Relaxed structures from a DFT study of a C vacancy near the interface of SiO2 on 4H-SiC(11-20)

They can include metastable forms and reference structures, such as a clean host or a free molecule. Learned potentials proposed many of the starting structures, and made any amorphous part.

A periodic cell (C79H4O57Si106, charge -1, net moment 1 μB), relaxed in HSE06:
246
Lattice="10.6618 0 0 0 10.0772 0 0.455 0.5969 26.1351" pbc="T T T"
C 2.85 2.06 0.617
C 8.153 2.131 0.552
C 6.579 9.512 0.591
Si 8.259 0.224 0.712
Si 4.62 5.179 0.729
C 4.638 7.062 0.656
Si 6.419 7.625 0.678
Si 2.867 0.157 0.8
Si 1.034 2.592 0.81
Si 6.377 2.732 0.788
C 0.955 4.493 0.8
C 6.386 4.598 0.842
C 10.07 7.229 0.839
Si 9.975 5.373 0.853
Si 1.176 7.938 0.899
C 1.513 9.653 1.962
Si 5.635 0.139 2.15
Si 3.727 2.645 2.194
Si 9.019 2.772 2.175
C 3.725 4.527 2.246
Si 3.79 7.681 2.238
C 3.978 9.567 2.152
C 5.511 2.028 2.262
C 0.086 2.132 2.315
C 9.04 4.643 2.312
Si 1.952 5.168 2.273
Si 7.275 5.24 2.339
C 7.301 7.118 2.26
Si 9.079 7.789 2.279
C 9.03 9.677 2.294
C 2.035 7.019 2.352
Si 0.052 0.312 2.649
Si 2.806 10.126 3.47
C 2.77 1.987 3.708
C 8.138 2.091 3.748
Si 8.119 0.196 3.801
Si 1.018 2.711 3.813
Si 6.363 2.68 3.792
C 1.048 4.579 3.829
C 6.366 4.566 3.831
Si 4.596 5.18 3.786
Si 9.939 5.226 3.83
C 4.644 7.069 3.79
C 9.955 7.136 3.821
Si 1.122 7.645 3.83
Si 6.398 7.726 3.782
C 6.395 9.606 3.76
Si 5.422 0.151 5.245
Si 10.736 0.199 5.181
C 3.618 9.582 5.202
C 5.451 2.041 5.308
C 0.118 2.099 5.348
Si 3.669 2.634 5.264
Si 9.017 2.707 5.304
C 3.694 4.532 5.31
C 9.026 4.591 5.347
Si 1.932 5.18 5.349
Si 7.252 5.209 5.343
C 7.271 7.099 5.325
Si 3.706 7.702 5.292
Si 9.038 7.742 5.332
C 8.98 9.623 5.332
C 1.953 7.053 5.383
Si 8.095 0.17 6.836
C 2.782 2.045 6.818
C 8.11 2.064 6.84
Si 6.335 2.676 6.843
Si 4.577 5.187 6.839
C 4.588 7.085 6.835
Si 1.029 7.727 6.849
Si 6.355 7.721 6.836
C 0.995 9.615 6.771
C 6.311 9.609 6.818
Si 2.766 10.228 6.765
Si 1.008 2.685 6.863
C 1.024 4.568 6.882
C 6.351 4.565 6.866
Si 9.916 5.21 6.866
C 9.92 7.103 6.866
C 3.659 9.606 8.335
Si 10.772 10.244 8.335
C 5.443 2.056 8.385
C 10.774 2.058 8.4
Si 3.667 2.674 8.352
Si 9.001 2.685 8.375
C 3.683 4.565 8.382
C 9.015 4.574 8.393
Si 1.912 5.207 8.395
Si 7.24 5.202 8.388
C 1.913 7.104 8.394
C 7.246 7.098 8.377
Si 3.688 7.718 8.353
Si 9.019 7.727 8.38
C 8.993 9.615 8.371
Si 5.433 10.238 8.353
C 2.773 2.051 9.887
C 8.105 2.061 9.918
Si 1 2.683 9.935
Si 6.33 2.682 9.921
C 1.02 4.573 9.937
C 6.35 4.571 9.927
Si 4.575 5.198 9.909
Si 9.909 5.206 9.914
C 4.582 7.093 9.886
C 9.915 7.1 9.917
Si 1.023 7.728 9.914
Si 6.356 7.723 9.899
C 0.994 9.618 9.896
C 6.328 9.613 9.899
Si 2.772 10.236 9.877
Si 8.107 10.244 9.9
Si 3.654 2.675 11.413
Si 8.988 2.688 11.449
C 3.685 4.558 11.449
C 9.023 4.576 11.448
C 1.919 7.101 11.448
C 7.27 7.101 11.432
Si 3.693 7.709 11.408
Si 9.04 7.732 11.444
C 3.662 9.6 11.426
C 8.992 9.619 11.438
Si 5.427 10.248 11.43
Si 10.767 10.255 11.442
C 5.43 2.063 11.467
C 10.758 2.077 11.5
Si 1.919 5.207 11.463
Si 7.246 5.204 11.451
C 2.72 2.032 12.895
C 4.639 7.033 12.883
Si 6.372 7.738 12.936
C 8.07 2.045 12.985
Si 1.002 2.72 13.045
Si 6.315 2.684 13.019
C 1.069 4.619 13.038
C 6.366 4.568 13.007
Si 4.586 5.156 12.988
Si 9.938 5.229 12.955
C 9.944 7.111 12.99
Si 1.063 7.742 12.993
C 0.985 9.618 12.983
C 6.29 9.628 12.966
Si 2.751 10.229 12.959
Si 8.069 10.225 12.965
Si 3.554 2.595 14.413
Si 8.964 2.73 14.43
Si 3.848 7.683 14.376
C 8.974 9.557 14.446
C 5.341 2.043 14.546
C 9.022 4.611 14.464
Si 7.27 5.302 14.482
C 2.066 7.208 14.517
C 7.248 7.163 14.489
Si 9.008 7.701 14.507
C 3.7 9.525 14.46
Si 10.684 10.216 14.484
C 10.709 2.038 14.579
C 3.712 4.497 14.576
Si 1.98 5.327 14.579
Si 5.429 10.223 14.55
H 8.483 9.936 15.35
H 2.865 2.085 15.614
O 4.746 7.276 15.717
O 5.465 2.69 15.842
O 6.414 5.011 15.844
O 0.948 5.065 15.807
O 9.686 6.925 15.833
O 0.547 9.462 15.834
O 3.041 9.487 15.767
O 6.184 9.474 15.807
Si 10.004 5.319 15.892
Si 1.774 8.412 15.941
O 8.451 2.344 15.959
O 0.326 2.436 15.967
Si 4.976 4.275 15.976
Si 6.281 7.831 15.957
Si 9.684 2.817 16.929
O 9.597 4.435 17.198
O 1.66 7.632 17.34
O 4.355 4.585 17.421
O 6.919 7.517 17.42
O 9.698 2.1 18.339
Si 1.715 7.798 18.944
Si 7.137 8.124 18.922
Si 4.543 4.276 18.989
O 8.587 8.855 19.006
O 3.288 8.05 19.226
O 5.835 9.062 19.154
O 3.997 2.814 19.305
O 0.603 8.907 19.344
O 6.106 4.325 19.365
O 3.7 10.441 19.619
O 1.393 6.472 19.822
Si 9.328 2.132 19.91
O 3.73 5.326 19.879
Si 4.387 9.032 19.869
Si 9.821 9.205 20.021
O 7.782 2.492 20.139
O 7.146 7.071 20.134
Si 3.312 1.747 20.273
O 1.725 2.002 20.288
O 9.674 0.669 20.439
Si 6.872 3.712 20.655
O 10.184 3.203 20.753
Si 2.461 5.717 20.794
Si 1.003 2.988 21.346
O 7.712 4.893 21.341
O 1.75 4.415 21.41
O 9.754 8.43 21.423
O 4.57 8.67 21.427
Si 7.143 6.378 21.598
O 3.757 1.762 21.819
O 5.816 3.236 21.752
O 3.008 6.634 22.011
O 5.633 6.398 22.187
Si 4.382 7.403 22.42
Si 5.032 2.201 22.693
O 8.088 7.046 22.71
O 1.037 2.302 22.814
Si 9.011 8.36 22.857
O 5.957 0.936 23.007
O 8.054 9.616 23.158
Si 7.249 0.69 23.95
O 4.359 7.941 23.932
O 8.118 2.057 23.966
O 10.117 8.216 24.018
O 4.567 2.885 24.059
O 10.107 3.761 24.117
Si 0.907 3.091 24.223
O 2.267 3.979 24.383
O 7.668 4.58 24.472
Si 8.701 3.316 24.805
Si 3.679 3.635 25.169
O 6.553 10.46 25.402
O 7.526 7.411 25.489
Si 3.959 8.336 25.451
Si 10.382 8.924 25.457
O 9.364 10.2 25.521
O 4.371 5.06 25.553
Si 7.841 5.797 25.557
O 3.762 9.969 25.6
O 0.822 2.362 25.668
O 9.443 5.654 25.74
O 1.147 9.594 25.722
H 6.065 2.899 25.751
O 2.562 7.665 25.883
H 1.921 5.514 26.069

A periodic cell (C79H4O57Si106, charge -2), relaxed in HSE06:
246
Lattice="10.6618 0 0 0 10.0772 0 0.455 0.5969 26.1351" pbc="T T T"
C 2.843 2.054 0.629
C 8.142 2.126 0.561
C 6.536 9.51 0.612
Si 8.232 0.208 0.715
C 4.655 7.048 0.67
Si 6.422 7.617 0.702
Si 2.815 0.136 0.805
Si 1.03 2.591 0.813
Si 6.364 2.717 0.816
C 0.954 4.492 0.799
Si 4.617 5.166 0.756
Si 9.973 5.372 0.849
C 10.038 7.221 0.796
Si 1.144 7.918 0.75
C 6.385 4.585 0.868
C 1.286 9.629 1.541
Si 5.561 0.123 2.191
Si 3.7 2.611 2.225
Si 9.027 2.783 2.184
Si 3.768 7.675 2.233
C 3.875 9.555 2.214
C 5.492 2.017 2.289
C 0.091 2.149 2.318
C 3.716 4.51 2.269
C 9.057 4.666 2.33
Si 1.949 5.189 2.271
C 2.028 7.028 2.296
C 7.322 7.123 2.276
Si 9.11 7.808 2.274
C 9.006 9.688 2.29
Si 7.287 5.246 2.355
Si 0.064 0.307 2.506
Si 2.718 9.95 3.648
C 2.737 1.926 3.743
Si 8.125 0.204 3.8
C 8.143 2.104 3.756
Si 1.019 2.711 3.819
Si 6.365 2.683 3.805
C 1.068 4.588 3.833
C 6.374 4.571 3.844
Si 4.599 5.182 3.796
Si 9.99 5.287 3.83
C 4.648 7.074 3.796
C 10.052 7.231 3.815
Si 6.406 7.733 3.788
Si 1.303 7.814 3.796
C 6.395 9.613 3.778
Si 0.105 0.224 5.158
Si 5.462 0.156 5.287
C 5.466 2.048 5.328
Si 3.669 2.615 5.273
Si 9.032 2.731 5.303
C 3.708 4.525 5.322
C 9.051 4.624 5.343
Si 1.954 5.201 5.344
Si 7.274 5.225 5.344
C 7.303 7.115 5.327
Si 3.748 7.711 5.325
Si 9.08 7.773 5.319
C 3.715 9.588 5.304
C 9.001 9.649 5.338
C 0.123 2.118 5.358
C 1.996 7.065 5.385
Si 8.132 0.187 6.845
C 2.797 2.048 6.843
C 8.131 2.084 6.848
Si 6.354 2.687 6.85
Si 4.6 5.187 6.844
Si 1.063 7.741 6.838
Si 6.394 7.732 6.844
C 1.023 9.628 6.783
Si 2.803 10.229 6.799
Si 1.025 2.695 6.865
C 1.046 4.58 6.886
C 6.377 4.574 6.876
Si 9.941 5.228 6.864
C 4.632 7.08 6.859
C 9.949 7.12 6.868
C 6.363 9.619 6.851
Si 10.805 10.252 8.335
C 5.465 2.064 8.398
C 10.795 2.068 8.41
Si 3.687 2.681 8.361
Si 9.025 2.698 8.377
C 3.705 4.571 8.393
C 9.04 4.586 8.399
Si 1.934 5.218 8.393
Si 7.266 5.213 8.391
C 1.941 7.114 8.399
C 7.28 7.107 8.39
Si 3.718 7.724 8.361
Si 9.051 7.74 8.38
C 3.69 9.611 8.372
C 9.028 9.628 8.384
Si 5.463 10.245 8.366
C 2.794 2.059 9.901
C 8.127 2.072 9.925
Si 1.022 2.692 9.937
Si 6.352 2.691 9.926
C 1.043 4.582 9.943
C 6.373 4.58 9.936
Si 4.598 5.206 9.913
Si 9.933 5.216 9.914
C 4.609 7.099 9.9
C 9.942 7.111 9.924
Si 1.05 7.738 9.914
Si 6.383 7.732 9.902
C 1.021 9.628 9.91
C 6.356 9.622 9.916
Si 2.798 10.243 9.894
Si 8.135 10.254 9.904
Si 3.674 2.683 11.419
C 7.294 7.11 11.44
Si 3.716 7.718 11.412
Si 9.064 7.742 11.445
C 3.685 9.608 11.446
C 9.015 9.629 11.448
Si 5.45 10.256 11.437
Si 10.79 10.264 11.446
C 5.45 2.071 11.477
C 10.778 2.086 11.508
Si 9.009 2.697 11.451
C 3.706 4.566 11.457
C 9.045 4.585 11.454
Si 1.94 5.216 11.464
Si 7.268 5.213 11.454
C 1.942 7.11 11.455
C 2.738 2.04 12.904
C 4.66 7.042 12.889
Si 6.392 7.746 12.936
C 8.089 2.054 12.992
Si 1.021 2.729 13.048
Si 6.334 2.693 13.024
C 1.088 4.628 13.043
C 6.386 4.576 13.014
Si 4.605 5.165 12.99
Si 9.957 5.238 12.957
C 9.963 7.12 12.997
Si 1.082 7.751 12.993
C 1.004 9.627 12.991
C 6.311 9.636 12.977
Si 2.77 10.238 12.969
Si 8.09 10.233 12.97
Si 3.573 2.604 14.418
Si 8.982 2.739 14.434
Si 3.861 7.692 14.374
C 9.039 4.62 14.47
Si 7.285 5.309 14.486
C 2.081 7.216 14.52
C 7.266 7.169 14.49
Si 9.026 7.709 14.51
C 3.716 9.533 14.471
C 8.992 9.565 14.454
Si 10.701 10.226 14.486
C 10.726 2.048 14.584
C 5.359 2.052 14.553
C 3.728 4.506 14.577
Si 1.997 5.335 14.579
Si 5.446 10.231 14.554
H 8.502 9.943 15.358
H 2.886 2.097 15.622
O 4.755 7.279 15.715
O 6.427 5.019 15.849
O 0.966 5.073 15.811
O 9.7 6.932 15.84
O 0.567 9.477 15.84
O 3.061 9.488 15.782
O 6.198 9.479 15.812
O 5.479 2.7 15.852
Si 10.022 5.325 15.895
Si 6.288 7.835 15.945
Si 1.787 8.42 15.942
O 0.344 2.441 15.975
O 8.468 2.353 15.963
Si 4.986 4.286 15.978
Si 9.701 2.822 16.934
O 9.617 4.441 17.203
O 1.647 7.637 17.337
O 4.342 4.596 17.414
O 6.909 7.505 17.405
O 9.709 2.103 18.344
Si 1.668 7.794 18.942
Si 7.087 8.117 18.903
Si 4.501 4.28 18.985
O 8.526 8.863 18.997
O 5.781 9.05 19.126
O 3.229 8.066 19.248
O 3.924 2.828 19.292
O 0.539 8.886 19.339
O 6.063 4.296 19.355
O 3.686 10.454 19.629
O 1.347 6.456 19.8
Si 9.311 2.123 19.91
O 3.694 5.34 19.869
Si 4.349 9.033 19.875
Si 9.759 9.19 20.019
O 7.76 2.481 20.107
O 7.07 7.037 20.084
Si 3.272 1.754 20.279
O 1.682 1.986 20.293
O 9.642 0.656 20.436
Si 6.841 3.686 20.639
O 10.15 3.192 20.769
Si 2.418 5.72 20.785
O 7.669 4.883 21.312
Si 0.973 2.98 21.357
O 1.722 4.409 21.392
O 9.652 8.394 21.401
O 4.553 8.659 21.424
Si 7.037 6.346 21.548
O 5.796 3.204 21.737
O 3.716 1.786 21.822
O 2.934 6.662 21.997
O 5.518 6.322 22.102
Si 4.333 7.389 22.414
Si 4.995 2.204 22.705
O 7.906 7.073 22.669
O 1.026 2.303 22.819
Si 8.878 8.341 22.826
O 5.901 0.931 23.023
O 7.998 9.647 23.123
O 4.391 7.918 23.922
Si 7.201 0.695 23.963
O 8.069 2.061 23.98
O 9.924 8.089 23.996
O 4.552 2.91 24.059
O 10.079 3.739 24.098
Si 0.89 3.094 24.232
O 2.256 3.977 24.383
O 7.646 4.581 24.476
Si 8.678 3.316 24.819
Si 3.664 3.637 25.193
Si 10.312 8.852 25.377
O 1.14 9.363 25.352
O 6.521 10.439 25.409
O 7.527 7.396 25.51
Si 3.987 8.315 25.453
O 9.34 10.168 25.529
O 4.372 5.055 25.57
Si 7.831 5.782 25.58
O 3.789 9.943 25.618
O 0.803 2.371 25.669
H 6.05 2.893 25.776
O 9.431 5.598 25.754
O 2.614 7.59 25.856
H 1.923 5.519 26.073

A periodic cell (C79H4O57Si106, charge -3, net moment 1 μB), relaxed in HSE06:
246
Lattice="10.6618 0 0 0 10.0772 0 0.455 0.5969 26.1351" pbc="T T T"
C 2.847 2.067 0.644
C 8.144 2.115 0.558
C 6.527 9.51 0.618
Si 8.232 0.193 0.722
C 4.638 7.067 0.686
Si 6.406 7.619 0.711
Si 1.123 7.913 0.737
Si 2.794 0.141 0.827
Si 1.031 2.589 0.831
Si 6.368 2.716 0.821
C 0.95 4.493 0.806
Si 4.608 5.186 0.764
C 10.018 7.21 0.79
C 6.374 4.584 0.87
Si 9.965 5.361 0.854
C 1.236 9.621 1.463
Si 5.545 0.13 2.201
Si 3.718 2.648 2.234
Si 9.04 2.759 2.186
C 3.845 9.587 2.25
C 5.501 2.024 2.293
C 0.104 2.128 2.327
C 3.713 4.54 2.268
C 9.047 4.637 2.324
Si 1.937 5.21 2.284
C 1.991 7.055 2.314
C 7.305 7.114 2.275
Si 3.73 7.704 2.258
Si 9.093 7.791 2.279
C 9.002 9.67 2.285
Si 7.284 5.238 2.358
Si 0.086 0.263 2.55
Si 2.734 10.067 3.735
Si 8.139 0.189 3.8
C 2.796 2.007 3.754
C 8.15 2.091 3.758
Si 1.039 2.708 3.823
Si 6.376 2.68 3.809
C 1.061 4.586 3.837
C 6.373 4.57 3.848
Si 4.598 5.194 3.798
Si 9.967 5.256 3.83
C 4.639 7.085 3.801
C 9.988 7.154 3.812
Si 6.399 7.733 3.79
Si 1.194 7.846 3.81
C 6.398 9.612 3.779
Si 0.181 0.165 5.065
Si 5.485 0.157 5.297
C 5.484 2.049 5.338
Si 3.696 2.646 5.275
Si 9.055 2.705 5.302
C 3.716 4.545 5.333
Si 1.953 5.209 5.339
Si 7.279 5.218 5.345
C 7.293 7.107 5.334
Si 3.734 7.722 5.321
Si 9.072 7.759 5.31
C 3.751 9.597 5.332
C 9.026 9.634 5.331
C 0.143 2.091 5.352
C 9.049 4.596 5.351
C 1.986 7.069 5.378
Si 2.814 0.155 6.8
Si 8.16 0.174 6.833
C 2.811 2.052 6.842
Si 4.605 5.197 6.845
Si 1.066 7.741 6.828
Si 6.394 7.732 6.843
C 1.043 9.619 6.776
C 8.144 2.071 6.853
Si 1.033 2.684 6.85
Si 6.371 2.683 6.851
C 1.051 4.573 6.885
C 6.381 4.572 6.882
Si 9.946 5.217 6.857
C 4.631 7.087 6.863
C 9.951 7.11 6.865
C 6.387 9.617 6.859
Si 0.159 10.245 8.316
C 5.475 2.062 8.402
C 10.806 2.061 8.409
Si 3.696 2.68 8.355
Si 9.037 2.691 8.37
C 3.712 4.57 8.396
C 9.047 4.58 8.401
Si 1.94 5.215 8.386
Si 7.274 5.21 8.388
C 1.947 7.109 8.401
C 7.286 7.103 8.392
Si 3.721 7.725 8.359
Si 9.059 7.735 8.371
C 3.703 9.612 8.38
C 9.045 9.62 8.385
Si 5.477 10.242 8.363
C 2.803 2.057 9.903
C 8.136 2.067 9.926
Si 1.03 2.688 9.929
Si 6.361 2.687 9.922
C 1.05 4.577 9.943
C 6.38 4.576 9.938
Si 4.605 5.204 9.909
Si 9.94 5.212 9.909
C 4.617 7.097 9.902
C 9.949 7.106 9.925
Si 1.057 7.735 9.907
Si 6.39 7.73 9.898
C 1.032 9.625 9.908
C 6.368 9.619 9.919
Si 2.808 10.241 9.891
Si 8.147 10.249 9.896
Si 3.681 2.681 11.415
Si 9.017 2.693 11.446
Si 7.275 5.21 11.45
C 7.302 7.106 11.441
Si 3.723 7.716 11.408
Si 9.071 7.739 11.439
C 3.694 9.605 11.45
C 9.024 9.625 11.448
Si 5.459 10.253 11.433
Si 10.799 10.261 11.437
C 5.457 2.068 11.479
C 10.785 2.083 11.508
C 3.712 4.564 11.458
C 9.052 4.581 11.454
Si 1.946 5.213 11.458
C 1.949 7.107 11.456
C 2.744 2.037 12.904
C 4.667 7.039 12.889
Si 6.399 7.743 12.932
C 8.095 2.05 12.992
Si 1.027 2.726 13.043
Si 6.341 2.689 13.021
C 1.094 4.625 13.042
C 6.392 4.573 13.015
Si 4.612 5.162 12.986
Si 9.963 5.234 12.953
C 9.97 7.116 12.997
Si 1.089 7.748 12.988
C 1.012 9.624 12.99
C 6.319 9.634 12.977
Si 2.778 10.235 12.966
Si 8.099 10.23 12.964
Si 3.578 2.602 14.414
Si 8.988 2.736 14.43
Si 3.866 7.69 14.37
C 9.045 4.617 14.47
Si 7.29 5.306 14.484
C 2.087 7.214 14.52
C 7.272 7.166 14.489
Si 9.033 7.706 14.506
C 3.722 9.531 14.47
C 8.999 9.561 14.452
Si 5.453 10.229 14.549
Si 10.708 10.223 14.48
C 5.365 2.05 14.553
C 10.732 2.045 14.583
C 3.734 4.504 14.576
Si 2.002 5.332 14.574
H 8.509 9.94 15.356
H 2.895 2.097 15.622
O 4.759 7.277 15.713
O 6.431 5.017 15.85
O 0.972 5.072 15.81
O 9.705 6.929 15.84
O 0.573 9.478 15.837
O 3.068 9.485 15.783
O 6.202 9.477 15.811
O 5.485 2.698 15.853
Si 10.028 5.323 15.89
Si 6.292 7.833 15.938
Si 1.792 8.418 15.937
O 0.35 2.437 15.976
O 8.474 2.352 15.963
Si 4.99 4.283 15.974
Si 9.707 2.821 16.932
O 9.625 4.441 17.202
O 1.645 7.638 17.335
O 4.342 4.593 17.41
O 6.905 7.501 17.402
O 9.71 2.106 18.345
Si 1.653 7.798 18.939
Si 7.07 8.111 18.9
Si 4.492 4.286 18.983
O 8.507 8.86 19.002
O 5.766 9.046 19.12
O 3.893 2.846 19.301
O 3.209 8.087 19.253
O 0.517 8.882 19.332
O 6.054 4.285 19.351
O 3.701 10.471 19.635
O 1.339 6.455 19.792
Si 9.309 2.124 19.91
O 3.694 5.363 19.858
Si 4.341 9.04 19.881
Si 9.742 9.186 20.023
O 7.759 2.485 20.103
O 7.04 7.023 20.072
Si 3.264 1.761 20.293
O 1.671 1.971 20.303
O 9.631 0.654 20.432
Si 6.832 3.682 20.641
O 10.148 3.192 20.77
Si 2.414 5.726 20.779
O 7.651 4.886 21.31
Si 0.971 2.978 21.364
O 1.727 4.404 21.371
O 9.634 8.388 21.401
O 4.545 8.659 21.426
Si 7.004 6.344 21.543
O 5.784 3.198 21.731
O 3.707 1.792 21.833
O 2.914 6.672 21.992
O 5.485 6.314 22.094
Si 4.314 7.393 22.425
Si 4.988 2.21 22.721
O 7.859 7.091 22.653
O 1.028 2.312 22.825
Si 8.849 8.343 22.826
O 5.895 0.939 23.03
O 7.989 9.664 23.105
O 4.377 7.926 23.926
Si 7.199 0.703 23.972
O 8.066 2.069 23.973
O 9.875 8.056 23.996
O 4.548 2.93 24.064
O 10.076 3.74 24.091
Si 0.89 3.106 24.243
O 2.258 3.988 24.378
O 7.641 4.582 24.475
Si 8.678 3.318 24.829
Si 3.659 3.649 25.211
O 1.122 9.309 25.279
Si 10.291 8.83 25.37
O 6.517 10.437 25.408
O 7.504 7.392 25.512
Si 3.978 8.326 25.471
O 9.324 10.153 25.52
O 4.368 5.07 25.572
Si 7.82 5.779 25.588
O 3.787 9.952 25.632
O 0.808 2.38 25.672
H 6.051 2.89 25.782
O 9.42 5.587 25.754
O 2.611 7.583 25.861
H 1.919 5.521 26.081
